Relaxed structures from a DFT study of interstitial H in amorphous In-Zn oxide (In:Zn = 1:1)

They can include metastable forms and reference structures, such as a clean host or a free molecule. Learned potentials proposed many of the starting structures, and made any amorphous part.

A periodic cell (HIn36O90Zn36, charge +1), relaxed in r2SCAN:
163
Lattice="12.8171 0 0 0 12.8171 0 0 0 12.8171" pbc="T T T"
O 6.643 0.585 0.003
O 0.026 1.129 0.136
In 1.937 2.194 0.191
O 1.255 5.979 0.211
O 11.191 6.152 0.232
Zn 6.877 7.313 0.156
In 7.997 2.266 0.325
O 12.714 8.971 0.354
O 4.01 2.516 0.649
O 9.804 3.326 0.618
O 4.524 10.413 0.58
O 7.365 9.111 0.835
Zn 11.358 10.225 0.868
In 5.46 4.451 0.983
Zn 12.778 7.141 1.021
O 1.056 11.366 1.006
In 6.436 11.411 1.002
O 6.965 5.822 1.288
O 2.728 7.925 1.339
In 3.124 11.885 1.306
Zn 2.512 4.958 1.411
Zn 9.562 12.654 1.517
In 9.902 5.082 1.633
O 1.242 3.525 1.708
Zn 1.313 9.427 1.651
O 11.29 11.926 1.944
O 6.539 2.818 2.026
In 0.282 0.215 2.196
In 4.21 8.943 2.193
O 8.199 11.354 2.175
O 5.048 12.475 2.302
In 4.752 1.741 2.419
O 2.373 0.699 2.482
O 4.094 4.932 2.538
O 9.206 6.998 2.483
In 8.502 9.168 2.541
O 10.617 9.347 2.598
O 8.845 1.289 2.827
O 2.717 10.29 2.828
O 0.269 7.821 2.871
O 11.442 5.149 3.144
Zn 7.544 5.97 3.138
O 5.748 9.683 3.254
O 8.695 4.396 3.389
In 11.114 7.4 3.42
O 12.27 1.683 3.531
In 0.268 3.758 3.501
Zn 7.681 2.734 3.631
In 11.294 10.919 3.83
Zn 8.167 12.544 3.791
Zn 10.387 1.496 4.027
Zn 1.695 7.332 4.007
Zn 5.094 11.474 4.002
O 0.38 11.785 4.155
O 4.161 2.185 4.276
Zn 2.881 0.75 4.471
O 1.822 5.329 4.515
In 4.116 5.495 4.479
O 6.248 6.377 4.525
Zn 6.197 8.269 4.495
O 3.562 7.574 4.555
O 8.17 8.94 4.597
Zn 2.01 10.7 4.589
O 9.999 12.372 4.654
O 6.749 12.024 4.913
In 10.083 4.811 4.975
Zn 0.049 0.593 5.215
O 3.601 11.782 5.244
O 10.545 6.823 5.303
O 6.988 2.065 5.441
O 10.07 2.747 5.497
O 12.439 3.863 5.49
O 1.369 9.059 5.504
O 11.106 9.838 5.577
O 1.633 1.487 5.707
Zn 7.436 10.436 5.727
Zn 5.121 2.557 5.857
H 5.012 9.918 5.898
O 5.78 9.364 6.1
O 4.904 4.515 6.245
O 8.345 4.849 6.348
In 9.522 8.408 6.283
In 1.078 4.938 6.499
Zn 7 0.276 6.583
In 3.012 8.187 6.587
In 6.679 6.029 6.65
In 10.246 11.925 6.727
In 8.389 2.841 6.834
O 11.832 0.514 6.859
In 12.622 9.387 6.923
In 11.651 2.671 7.098
O 8.809 10.419 7.052
Zn 4.364 11.852 7.141
O 4.328 1.231 7.249
O 8.821 0.605 7.302
O 2.173 6.453 7.434
O 4.885 7.024 7.412
O 7.894 7.615 7.361
In 2.256 1.612 7.641
O 3.683 9.913 7.661
O 11.086 8.158 7.777
O 6.208 11.776 7.798
O 2.266 3.758 7.909
O 12.309 4.752 7.983
Zn 5.443 8.936 8.014
In 3.918 5.155 8.085
O 11.62 10.968 8.209
O 10.012 3.002 8.347
O 1.159 8.822 8.39
O 0.316 1.973 8.595
O 7.161 2.439 8.576
Zn 7.787 10.945 8.694
Zn 5.276 1.893 8.781
O 2.079 12.608 8.832
In 11.728 6.584 8.966
In 12.623 12.7 9.046
In 9.064 1.354 9.325
Zn 10.74 9.56 9.301
In 2.246 10.31 9.344
O 6.773 5.802 9.439
Zn 1.851 7.174 9.415
In 8.154 7.42 9.431
O 4.809 3.722 9.49
In 0.698 3.8 9.601
O 6.104 8.652 9.741
O 8.827 9.505 9.68
O 9.895 6.03 9.838
Zn 10.101 4.12 9.985
O 3.506 6.145 10.008
O 8.35 12.349 10.043
In 6.939 3.874 10.155
O 0.52 5.912 10.179
Zn 5.308 6.88 10.196
O 11.025 0.649 10.285
O 5.093 0.884 10.431
O 3.868 10.968 10.37
O 11.518 8.233 10.529
Zn 3.345 12.814 10.483
O 0.501 11.111 10.558
O 8.78 2.888 10.828
O 2.143 8.533 10.925
Zn 6.655 12.63 10.925
O 11.801 3.714 11.032
Zn 3.6 4.255 10.951
O 2.003 3.188 11.137
Zn 0.26 9.144 11.271
Zn 9.936 12.186 11.293
In 5 9.663 11.397
Zn 10.297 7.058 11.605
O 8.373 7.496 11.614
O 6.708 10.853 11.725
In 8.389 9.602 11.772
Zn 12.665 5.203 11.98
Zn 5.163 1.787 12.132
O 6.394 3.405 12.123
O 5.091 7.678 12.081
Zn 0.817 12.207 12.088
In 11.092 2.091 12.163
In 2.976 7.069 12.236
O 2.651 0.261 12.288
O 10.099 10.6 12.289
O 3.846 5.162 12.637
O 9.539 0.756 12.673

A periodic cell (HIn36O90Zn36, charge +1), relaxed in HSE06:
163
Lattice="12.8171 0 0 0 12.8171 0 0 0 12.8171" pbc="T T T"
O 0.026 1.137 0.148
Zn 6.879 7.346 0.115
In 1.91 2.213 0.189
O 1.26 6.001 0.183
O 11.206 6.127 0.24
In 8.008 2.318 0.255
O 12.688 8.985 0.375
O 4.564 10.486 0.546
O 3.979 2.522 0.646
O 9.811 3.346 0.609
O 7.42 9.123 0.81
Zn 11.31 10.226 0.877
In 5.425 4.455 1.003
Zn 12.785 7.148 1.017
O 1.079 11.381 0.991
In 6.459 11.5 0.962
O 6.816 5.912 1.304
O 2.744 7.962 1.301
In 3.135 11.916 1.299
Zn 2.488 4.96 1.408
Zn 9.581 12.725 1.541
Zn 1.328 9.45 1.614
O 1.218 3.526 1.725
In 9.98 5.053 1.682
O 11.284 11.926 1.938
O 6.484 2.806 2.011
In 4.235 9.004 2.086
In 0.296 0.178 2.208
O 8.19 11.399 2.15
O 5.063 12.524 2.271
In 4.669 1.783 2.441
O 2.387 0.677 2.518
O 9.236 6.953 2.479
O 4.05 4.851 2.585
In 8.451 9.22 2.558
O 10.558 9.369 2.615
O 2.738 10.296 2.787
O 8.878 1.32 2.877
O 0.218 7.783 2.879
Zn 7.503 5.997 3.085
O 5.789 9.636 3.171
O 8.616 4.4 3.341
O 11.419 5.049 3.29
In 11.081 7.441 3.438
O 12.279 1.64 3.523
Zn 7.629 2.715 3.598
In 0.279 3.711 3.551
In 11.29 10.93 3.829
Zn 8.221 12.542 3.801
Zn 5.198 11.447 3.925
Zn 10.407 1.552 4.074
Zn 1.635 7.375 4.08
O 0.369 11.751 4.107
O 4.126 2.11 4.326
Zn 2.962 0.597 4.501
O 1.739 5.375 4.519
In 4.077 5.535 4.481
O 6.228 6.389 4.521
Zn 6.162 8.279 4.489
O 3.522 7.565 4.644
O 8.141 8.963 4.601
Zn 2.024 10.701 4.566
O 10.036 12.395 4.67
In 9.862 4.912 4.947
O 6.796 12.031 4.903
Zn 0.06 0.617 5.22
O 3.746 11.59 5.203
O 10.471 6.849 5.292
O 6.995 2.099 5.453
O 10.166 2.905 5.508
O 1.345 9.06 5.494
O 11.108 9.81 5.546
O 0.23 3.271 5.594
H 4.956 9.927 5.833
Zn 7.38 10.438 5.793
O 1.777 0.697 5.941
Zn 5.113 2.578 5.868
O 5.711 9.368 6.068
O 4.841 4.537 6.23
In 9.508 8.454 6.283
O 8.249 4.843 6.356
In 1.149 4.881 6.498
Zn 6.997 0.296 6.569
In 6.638 6.075 6.635
In 2.952 8.209 6.636
In 10.245 11.961 6.733
In 8.412 2.847 6.837
O 11.795 0.545 6.871
In 12.61 9.406 6.91
O 8.831 10.448 7.043
In 11.674 2.694 7.108
Zn 4.38 11.826 7.1
O 8.82 0.651 7.285
O 4.355 1.236 7.278
O 2.198 6.423 7.446
O 7.91 7.612 7.358
O 4.908 7.011 7.476
In 2.261 1.578 7.668
O 3.657 9.907 7.702
O 6.239 11.726 7.743
O 12.294 4.779 7.829
O 11.092 8.159 7.753
O 2.299 3.719 7.958
Zn 5.409 8.959 8.006
In 3.922 5.154 8.105
O 11.629 10.974 8.189
O 10.018 3.017 8.348
O 1.181 8.827 8.335
O 0.319 1.98 8.604
O 7.173 2.471 8.583
Zn 7.814 10.948 8.698
Zn 5.282 1.918 8.806
In 11.695 6.559 8.903
O 2.047 12.631 8.935
In 12.619 12.71 9.031
In 9.074 1.382 9.317
Zn 10.756 9.544 9.291
Zn 1.822 7.158 9.412
In 8.15 7.433 9.427
In 2.212 10.309 9.371
O 4.814 3.747 9.515
O 6.787 5.827 9.507
In 0.7 3.782 9.584
O 6.116 8.687 9.724
O 8.841 9.504 9.674
O 9.895 6.022 9.816
Zn 10.095 4.116 10.006
O 3.497 6.156 10.023
O 8.362 12.383 10.017
O 0.474 5.864 10.101
In 6.925 3.896 10.159
Zn 5.297 6.917 10.171
O 11.03 0.666 10.274
O 5.091 0.894 10.448
O 3.827 10.949 10.406
O 11.524 8.197 10.504
Zn 3.35 12.809 10.507
O 0.473 11.095 10.565
O 8.752 2.9 10.831
O 2.086 8.506 10.907
Zn 6.674 12.662 10.907
O 11.801 3.701 11.023
Zn 3.581 4.287 10.969
O 1.968 3.245 11.17
Zn 0.223 9.145 11.288
Zn 9.932 12.218 11.293
In 5.048 9.704 11.374
Zn 10.307 7.033 11.594
O 8.392 7.512 11.597
O 6.749 10.88 11.714
In 8.417 9.61 11.764
Zn 12.68 5.206 11.952
O 6.387 3.441 12.13
O 5.075 7.737 12.059
Zn 0.828 12.213 12.079
Zn 5.172 1.804 12.155
In 11.118 2.093 12.172
In 2.98 7.09 12.22
O 10.125 10.604 12.235
O 2.645 0.289 12.306
O 9.554 0.791 12.675
O 3.841 5.193 12.661
O 6.685 0.628 12.784

A periodic cell (HIn36O90Zn36, charge +1), relaxed in r2SCAN:
163
Lattice="12.8171 0 0 0 12.8171 0 0 0 12.8171" pbc="T T T"
O 6.641 0.509 0.08
O 12.803 1.159 0.128
In 1.907 2.197 0.127
O 1.27 5.933 0.226
Zn 6.86 7.318 0.159
O 11.209 6.113 0.268
O 12.706 8.919 0.359
O 4.455 10.32 0.539
O 3.986 2.481 0.624
In 7.996 2.121 0.664
O 9.777 3.295 0.721
O 7.359 9.111 0.845
Zn 11.375 10.172 0.887
In 5.467 4.381 1.004
In 6.367 11.296 1.011
O 1.018 11.357 0.986
Zn 12.809 7.088 1.064
O 6.9 5.826 1.294
In 3.089 11.831 1.257
Zn 9.543 12.396 1.345
Zn 2.519 4.91 1.418
O 2.704 7.838 1.372
In 9.857 5.093 1.643
Zn 1.297 9.395 1.641
O 1.237 3.484 1.725
O 11.3 11.91 1.936
O 6.431 2.768 2.124
In 0.279 0.221 2.177
In 4.172 8.883 2.222
O 8.151 11.342 2.188
O 4.97 12.386 2.239
In 4.622 1.656 2.408
O 2.382 0.657 2.513
O 9.167 7.014 2.47
O 4.07 4.7 2.599
In 8.419 9.188 2.608
O 10.555 9.363 2.622
O 8.749 1.331 2.783
O 2.667 10.245 2.81
O 0.216 7.831 2.89
Zn 7.503 6.028 3.119
O 11.387 5.14 3.179
O 5.78 9.658 3.158
O 8.611 4.425 3.404
In 11.062 7.418 3.418
O 12.234 1.661 3.53
In 0.196 3.725 3.471
Zn 7.595 2.763 3.707
In 11.271 10.942 3.819
Zn 8.121 12.563 3.762
Zn 5.023 11.361 3.945
Zn 10.326 1.501 3.957
Zn 1.613 7.422 4.114
O 0.376 11.771 4.159
O 4.455 1.626 4.402
In 4.096 5.652 4.38
O 3.604 7.708 4.418
Zn 2.866 0.542 4.515
O 1.86 5.465 4.545
O 6.232 6.496 4.492
Zn 6.143 8.43 4.632
Zn 1.964 10.611 4.59
O 9.952 12.394 4.631
O 8.112 9.065 4.674
O 6.635 12.085 4.819
In 10.018 4.834 4.969
Zn 0.066 0.597 5.208
O 3.579 11.609 5.25
O 10.436 6.865 5.291
O 6.923 2.197 5.492
O 10.061 2.76 5.465
O 12.543 3.862 5.484
O 1.386 8.958 5.552
O 11.123 9.906 5.61
O 1.686 1.443 5.702
Zn 4.988 2.834 5.728
Zn 7.245 10.612 5.914
O 4.84 4.654 6.145
Zn 5.971 0.497 6.182
O 5.596 9.45 6.187
In 9.457 8.483 6.284
O 8.362 4.834 6.399
In 1.133 5.017 6.505
In 6.706 5.993 6.538
In 3.278 8.2 6.507
In 10.318 11.847 6.674
O 11.811 0.524 6.829
In 8.383 2.803 6.857
In 12.637 9.336 6.949
In 11.695 2.695 7.033
Zn 4.556 11.092 6.995
O 8.786 10.459 7.08
O 4.476 1.508 7.202
H 8.007 0.118 7.434
O 8.873 0.565 7.355
O 2.289 6.535 7.42
O 4.999 6.954 7.403
O 7.825 7.636 7.412
In 2.341 1.613 7.626
O 6.298 11.843 7.599
O 10.996 8.195 7.776
O 3.371 9.812 7.77
O 2.318 3.784 7.889
Zn 5.987 8.645 7.872
O 12.354 4.861 7.961
In 3.959 5.161 8.109
O 11.649 10.994 8.209
O 10.061 2.979 8.284
O 0.328 2.038 8.521
O 0.842 8.739 8.644
O 7.27 2.433 8.682
Zn 7.797 10.943 8.745
Zn 5.36 1.938 8.839
O 2.041 12.713 8.888
In 11.83 6.716 8.988
In 12.644 12.758 9.011
Zn 10.766 9.601 9.303
In 9.142 1.412 9.419
Zn 1.927 7.194 9.397
In 2.143 10.278 9.405
O 4.902 3.766 9.53
In 8.258 7.372 9.492
In 0.728 3.835 9.565
O 6.874 5.792 9.609
O 6.145 8.63 9.736
O 8.85 9.51 9.715
O 9.992 6.07 9.832
Zn 10.22 4.174 9.869
O 3.549 6.15 10.024
O 8.358 12.377 10.034
O 0.574 5.938 10.2
Zn 5.367 6.857 10.236
O 11.048 0.643 10.282
In 7.059 3.864 10.286
O 5.127 0.875 10.448
O 3.817 10.977 10.351
Zn 3.354 0.01 10.469
O 11.471 8.283 10.588
O 0.454 11.113 10.57
O 8.984 2.978 10.836
O 11.851 3.715 11.014
Zn 3.645 4.257 10.959
O 2.178 8.533 10.973
Zn 6.695 12.632 10.997
O 2.037 3.202 11.096
Zn 0.274 9.108 11.273
In 4.957 9.648 11.327
Zn 9.97 12.181 11.275
Zn 10.338 7.053 11.656
O 8.421 7.49 11.672
O 6.682 10.819 11.703
In 8.383 9.594 11.799
Zn 12.69 5.193 11.97
O 5.095 7.679 12.075
Zn 0.771 12.234 12.076
Zn 5.216 1.75 12.167
In 11.011 2.164 12.171
O 6.507 3.305 12.22
O 2.612 0.255 12.274
In 2.993 7.046 12.253
O 9.997 10.702 12.448
O 9.521 0.752 12.669
O 3.871 5.14 12.668

A periodic cell (HIn36O90Zn36, charge +1), relaxed in HSE06:
163
Lattice="12.8171 0 0 0 12.8171 0 0 0 12.8171" pbc="T T T"
O 6.652 0.575 0.002
Zn 6.87 7.351 0.148
O 0.017 1.142 0.164
In 1.922 2.189 0.181
O 1.264 5.96 0.228
In 7.991 2.259 0.349
O 11.21 6.101 0.273
O 12.669 8.947 0.383
O 4.505 10.379 0.538
O 3.994 2.496 0.636
O 9.793 3.316 0.675
O 7.403 9.141 0.833
Zn 11.302 10.197 0.896
In 5.441 4.42 0.988
O 1.047 11.356 0.984
In 6.419 11.37 0.975
Zn 12.797 7.114 1.059
O 6.849 5.865 1.281
O 2.711 7.896 1.349
In 3.11 11.857 1.262
Zn 2.502 4.924 1.427
Zn 1.308 9.419 1.611
Zn 9.553 12.678 1.555
O 1.221 3.495 1.74
In 9.909 5.07 1.673
O 6.519 2.783 1.999
O 11.28 11.916 1.955
In 0.291 0.169 2.206
In 4.189 8.931 2.167
O 8.161 11.393 2.179
O 5.014 12.412 2.222
In 4.749 1.666 2.358
O 2.369 0.646 2.483
O 9.194 6.988 2.453
O 4.077 4.779 2.583
In 8.403 9.24 2.614
O 10.528 9.371 2.648
O 2.694 10.265 2.796
O 8.842 1.298 2.884
O 0.183 7.795 2.91
Zn 7.494 6.043 3.081
O 5.791 9.629 3.142
O 11.375 5.073 3.253
O 8.593 4.432 3.38
In 11.038 7.426 3.427
O 12.246 1.615 3.539
In 0.18 3.664 3.488
Zn 7.636 2.732 3.617
In 11.274 10.926 3.837
Zn 8.146 12.537 3.833
Zn 5.064 11.345 3.919
Zn 10.372 1.491 4.091
Zn 1.602 7.432 4.137
O 0.368 11.739 4.159
O 4.412 1.779 4.301
In 4.08 5.664 4.389
Zn 2.938 0.566 4.466
O 6.237 6.494 4.488
O 3.605 7.711 4.475
O 1.869 5.493 4.578
Zn 6.112 8.422 4.636
Zn 1.991 10.618 4.585
O 8.114 9.065 4.664
O 9.98 12.363 4.684
O 6.635 12.082 4.843
In 9.909 4.872 4.964
Zn 0.085 0.57 5.238
O 3.623 11.608 5.216
O 10.389 6.869 5.281
O 6.961 2.179 5.457
O 10.098 2.836 5.52
O 12.771 3.631 5.522
O 1.38 8.975 5.565
O 11.127 9.886 5.623
O 1.746 1.265 5.745
Zn 5.041 2.832 5.713
Zn 7.253 10.595 5.925
O 4.828 4.658 6.139
Zn 6.027 0.489 6.235
O 5.631 9.456 6.194
In 9.445 8.487 6.29
O 8.304 4.824 6.404
In 1.16 4.97 6.507
In 6.674 6.009 6.525
In 3.223 8.177 6.538
In 10.341 11.833 6.709
O 11.797 0.535 6.848
In 8.382 2.803 6.857
In 12.627 9.32 6.955
Zn 4.557 11.067 6.954
In 11.692 2.714 7.081
O 8.803 10.46 7.079
O 4.488 1.506 7.162
O 8.889 0.566 7.367
O 2.269 6.502 7.436
O 4.977 6.945 7.406
O 7.82 7.623 7.409
H 8.031 0.116 7.457
In 2.343 1.601 7.628
O 6.305 11.835 7.621
O 11.002 8.157 7.765
O 3.41 9.78 7.791
O 2.319 3.756 7.92
O 12.339 4.832 7.913
Zn 5.949 8.63 7.881
In 3.942 5.158 8.101
O 11.654 10.984 8.226
O 10.036 2.982 8.331
O 0.319 2.025 8.545
O 7.25 2.432 8.646
O 0.87 8.746 8.609
Zn 7.817 10.939 8.743
Zn 5.334 1.934 8.813
O 2.035 12.732 8.897
In 11.77 6.644 8.965
In 12.643 12.75 9.027
Zn 10.766 9.559 9.309
In 9.139 1.412 9.428
Zn 1.875 7.16 9.41
In 2.151 10.227 9.418
O 4.863 3.763 9.506
In 8.235 7.367 9.487
In 0.712 3.801 9.577
O 6.837 5.818 9.605
O 6.129 8.647 9.745
O 8.84 9.482 9.693
O 9.949 6.032 9.836
Zn 10.163 4.133 9.967
O 3.532 6.144 10.014
O 8.361 12.392 10.031
In 6.981 3.885 10.202
O 0.523 5.881 10.167
Zn 5.33 6.887 10.237
O 11.05 0.66 10.304
O 5.093 0.873 10.416
O 3.779 10.945 10.398
Zn 3.33 12.804 10.461
O 11.486 8.217 10.557
O 0.479 11.113 10.566
O 8.837 2.946 10.869
Zn 6.67 12.641 10.944
O 11.823 3.689 11.04
Zn 3.597 4.275 10.953
O 2.122 8.493 10.971
O 1.992 3.219 11.15
Zn 0.233 9.111 11.293
In 4.99 9.672 11.34
Zn 9.954 12.203 11.318
Zn 10.326 7.038 11.655
O 8.416 7.502 11.654
O 6.708 10.841 11.695
In 8.398 9.598 11.776
Zn 12.692 5.19 11.975
Zn 5.168 1.771 12.124
O 6.408 3.379 12.137
O 5.075 7.714 12.082
Zn 0.813 12.221 12.081
In 11.097 2.118 12.217
O 2.639 0.272 12.286
In 2.982 7.062 12.26
O 10.093 10.604 12.28
O 9.548 0.776 12.694
O 3.848 5.161 12.66

A periodic cell (HIn36O90Zn36, charge -1), relaxed in r2SCAN:
163
Lattice="12.8171 0 0 0 12.8171 0 0 0 12.8171" pbc="T T T"
O 6.71 0.532 0.065
O 0.001 1.175 0.11
Zn 6.803 7.383 0.132
O 1.261 6.016 0.179
O 11.234 6.167 0.244
In 1.962 2.116 0.375
O 12.705 8.973 0.36
In 8.038 2.213 0.503
O 4.48 10.414 0.505
O 4.059 2.546 0.606
O 9.826 3.361 0.641
O 7.361 9.156 0.836
Zn 11.341 10.216 0.869
O 1.061 11.396 0.949
In 5.463 4.407 0.995
In 6.399 11.357 1.012
Zn 12.799 7.152 1.078
In 3.124 11.899 1.202
O 6.807 5.931 1.307
O 2.692 7.939 1.331
Zn 2.5 5.013 1.382
Zn 9.565 12.58 1.497
Zn 1.307 9.475 1.627
O 1.196 3.611 1.676
In 10.006 5.122 1.667
O 11.32 11.934 1.962
O 2.359 0.855 2.134
O 6.465 2.755 2.052
In 0.306 0.201 2.209
In 4.18 8.959 2.175
O 8.156 11.395 2.213
O 4.99 12.452 2.306
In 4.567 1.71 2.462
O 4.044 4.784 2.529
O 9.255 7.039 2.491
In 8.438 9.222 2.585
O 10.55 9.425 2.567
O 8.909 1.302 2.786
O 2.703 10.335 2.805
O 0.233 7.852 2.903
Zn 7.566 6.075 3.07
O 5.788 9.688 3.144
O 11.471 5.112 3.235
O 8.674 4.456 3.298
Zn 7.716 2.782 3.543
In 0.29 3.738 3.511
O 12.371 1.641 3.591
In 11.093 7.594 3.571
Zn 8.121 12.618 3.819
In 11.322 10.94 3.853
Zn 10.467 1.474 4.016
Zn 5.124 11.406 3.999
Zn 1.661 7.431 4.095
O 0.426 11.796 4.186
O 4.141 2.15 4.349
In 4.105 5.527 4.398
O 3.648 7.626 4.377
O 1.857 5.447 4.522
O 6.25 6.407 4.456
Zn 6.086 8.329 4.531
O 8.095 8.949 4.628
Zn 2.048 10.709 4.611
O 9.984 12.356 4.635
In 10.006 4.82 4.92
O 6.728 12.057 4.95
Zn 0.335 0.584 5.342
O 7.144 2.171 5.271
O 10.42 6.781 5.324
O 11.259 9.443 5.285
O 3.699 11.594 5.343
Zn 3.512 0.715 5.449
O 10.168 2.792 5.45
O 12.776 3.652 5.536
O 1.491 9.02 5.541
Zn 5.354 2.747 5.705
Zn 7.236 10.42 5.862
O 1.864 1.347 6.125
O 5.554 9.33 6.094
O 4.902 4.57 6.162
In 9.46 8.418 6.276
O 8.364 4.816 6.358
In 1.197 4.957 6.517
In 6.709 5.974 6.518
In 3.324 8.172 6.453
Zn 6.699 0.285 6.686
In 10.105 12.048 6.714
O 11.768 0.544 6.783
In 8.441 2.784 6.793
In 12.63 9.374 6.88
O 4.948 1.237 6.97
O 8.833 10.398 6.968
Zn 4.562 10.989 7.041
In 11.739 2.67 7.068
O 8.64 0.617 7.293
O 2.298 6.54 7.375
O 5.016 6.896 7.406
O 7.812 7.614 7.407
O 10.991 8.172 7.749
O 6.284 11.469 7.775
O 12.313 4.871 7.902
Zn 5.877 8.663 7.881
O 3.578 9.574 7.933
O 2.277 3.825 8.017
In 2.301 1.279 8.14
In 3.949 5.141 8.083
O 11.431 10.933 8.06
O 1.469 11.999 8.127
O 10.067 2.966 8.287
O 7.213 2.51 8.589
O 0.794 8.728 8.58
Zn 5.257 1.925 8.738
O 0.273 1.967 8.684
Zn 7.842 10.844 8.718
In 12.461 12.613 8.93
In 11.818 6.713 8.957
In 9.053 1.366 9.318
Zn 1.929 7.239 9.335
Zn 10.742 9.548 9.259
In 2.076 10.324 9.275
O 4.862 3.737 9.51
In 0.666 3.881 9.495
In 8.232 7.346 9.479
O 6.831 5.801 9.652
O 6.135 8.657 9.74
O 8.843 9.447 9.692
O 9.98 6.046 9.834
Zn 10.17 4.137 9.88
O 3.54 6.181 10.005
O 8.419 12.304 10.012
O 10.989 0.644 10.242
In 7.015 3.84 10.219
O 0.583 5.938 10.163
Zn 5.339 6.916 10.229
O 3.704 11.1 10.308
Zn 3.485 0.179 10.354
O 5.321 0.942 10.443
H 2.373 2.347 10.64
O 11.479 8.265 10.567
O 0.348 11.128 10.592
O 8.92 2.902 10.808
O 2.15 8.58 10.913
O 11.86 3.749 11
Zn 3.728 4.355 10.951
Zn 6.788 12.632 10.974
O 2.088 3.154 11.121
In 4.903 9.756 11.233
Zn 0.248 9.178 11.265
Zn 9.984 12.187 11.297
Zn 10.313 7.08 11.638
O 8.396 7.495 11.67
O 6.667 10.838 11.691
In 8.36 9.604 11.768
Zn 12.662 5.266 11.942
Zn 0.81 12.286 12.022
In 11.064 2.143 12.121
O 5.046 7.794 12.056
O 2.656 0.319 12.151
Zn 5.27 1.756 12.184
O 6.508 3.379 12.19
In 2.969 7.13 12.212
O 10.018 10.649 12.368
O 3.865 5.211 12.639
O 9.567 0.764 12.687

A periodic cell (HIn36O90Zn36, charge -1), relaxed in HSE06:
163
Lattice="12.8171 0 0 0 12.8171 0 0 0 12.8171" pbc="T T T"
O 6.744 0.582 -0.001
O 0.03 1.171 0.135
Zn 6.81 7.411 0.126
O 1.26 6.025 0.189
O 11.236 6.157 0.246
In 8.052 2.307 0.276
In 1.975 2.107 0.41
O 12.685 8.991 0.383
O 4.521 10.484 0.484
O 4.059 2.546 0.62
O 9.84 3.388 0.602
O 7.382 9.186 0.829
Zn 11.305 10.235 0.879
In 5.453 4.432 0.99
O 1.091 11.404 0.958
In 6.438 11.44 0.968
Zn 12.791 7.164 1.082
In 3.143 11.931 1.211
O 6.756 5.973 1.31
O 2.712 7.98 1.313
Zn 2.495 4.999 1.385
Zn 1.331 9.492 1.596
Zn 9.586 12.688 1.56
O 1.202 3.595 1.706
In 10.052 5.106 1.693
O 6.505 2.768 1.965
O 11.329 11.944 1.977
O 2.36 0.849 2.146
In 4.216 9.024 2.074
In 0.327 0.177 2.235
O 8.151 11.44 2.202
O 5.029 12.479 2.282
In 4.635 1.729 2.448
O 4.049 4.798 2.534
O 9.291 7.034 2.472
In 8.41 9.274 2.593
O 10.514 9.462 2.586
O 2.74 10.349 2.784
O 8.98 1.299 2.876
O 0.197 7.809 2.925
Zn 7.575 6.097 3.045
O 5.785 9.662 3.137
O 8.674 4.477 3.276
O 11.463 5.01 3.277
Zn 7.751 2.775 3.461
In 0.295 3.697 3.545
O 12.394 1.611 3.607
In 11.059 7.647 3.584
In 11.333 10.944 3.866
Zn 8.151 12.626 3.858
Zn 5.156 11.407 3.975
Zn 10.507 1.474 4.102
Zn 1.642 7.42 4.119
O 0.434 11.78 4.194
O 4.187 2.134 4.322
In 4.087 5.522 4.404
O 6.253 6.404 4.448
O 1.842 5.434 4.543
O 3.634 7.595 4.456
Zn 6.017 8.313 4.532
O 8.097 8.932 4.613
Zn 2.075 10.703 4.599
O 10.011 12.329 4.675
In 9.957 4.835 4.911
O 6.747 12.044 4.96
O 7.189 2.214 5.222
O 10.389 6.784 5.304
O 11.263 9.427 5.279
O 3.731 11.587 5.318
Zn 0.35 0.582 5.367
Zn 3.566 0.719 5.462
O 10.196 2.837 5.495
O 1.477 9.026 5.544
O 0.073 3.52 5.575
Zn 5.397 2.755 5.674
Zn 7.256 10.391 5.839
O 5.587 9.329 6.105
O 1.908 1.266 6.157
O 4.886 4.572 6.15
In 9.449 8.406 6.28
O 8.339 4.817 6.36
In 1.2 4.926 6.524
In 6.693 5.982 6.494
In 3.27 8.153 6.486
Zn 6.712 0.255 6.708
In 10.109 12.043 6.738
O 11.757 0.55 6.799
In 8.437 2.788 6.783
O 4.999 1.248 6.94
In 12.619 9.359 6.876
O 8.843 10.387 6.961
Zn 4.583 10.962 7.008
In 11.728 2.674 7.099
O 8.652 0.623 7.29
O 2.271 6.525 7.386
O 5.01 6.876 7.412
O 7.816 7.591 7.414
O 10.998 8.139 7.735
O 6.277 11.463 7.807
O 12.3 4.851 7.882
Zn 5.847 8.643 7.888
O 3.581 9.566 7.924
O 2.263 3.844 8.042
In 3.93 5.144 8.075
O 11.42 10.919 8.062
In 2.269 1.23 8.166
O 1.429 11.973 8.153
O 10.048 2.968 8.318
O 7.206 2.515 8.565
O 0.805 8.745 8.556
Zn 5.225 1.926 8.718
O 0.262 1.959 8.695
Zn 7.853 10.834 8.709
In 11.766 6.662 8.949
In 12.439 12.592 8.95
Zn 10.738 9.511 9.249
In 9.043 1.374 9.312
Zn 1.885 7.221 9.348
In 2.067 10.309 9.272
O 4.839 3.747 9.484
In 0.654 3.863 9.492
In 8.211 7.343 9.485
O 6.815 5.823 9.694
O 6.123 8.661 9.746
O 8.837 9.43 9.687
O 9.947 6.019 9.844
Zn 10.141 4.103 9.942
O 3.525 6.18 10.003
O 8.422 12.321 9.996
O 0.538 5.907 10.145
O 10.983 0.655 10.242
In 6.956 3.853 10.159
Zn 5.311 6.931 10.24
O 3.672 11.068 10.335
Zn 3.478 0.158 10.357
O 5.299 0.951 10.428
O 11.478 8.225 10.55
O 0.342 11.126 10.609
H 2.352 2.345 10.65
O 8.817 2.884 10.829
Zn 3.695 4.363 10.939
O 2.104 8.543 10.918
Zn 6.77 12.641 10.921
O 11.851 3.727 11.015
O 2.075 3.147 11.133
In 4.931 9.775 11.227
Zn 0.221 9.175 11.276
Zn 9.96 12.216 11.311
Zn 10.3 7.066 11.641
O 8.393 7.517 11.665
O 6.689 10.855 11.676
In 8.371 9.614 11.76
Zn 12.661 5.271 11.943
Zn 0.847 12.275 12.032
O 6.442 3.438 12.132
O 5.024 7.832 12.069
O 2.678 0.329 12.171
Zn 5.256 1.775 12.169
In 11.132 2.123 12.163
In 2.959 7.133 12.216
O 10.043 10.632 12.312
O 3.854 5.22 12.634
O 9.598 0.795 12.699
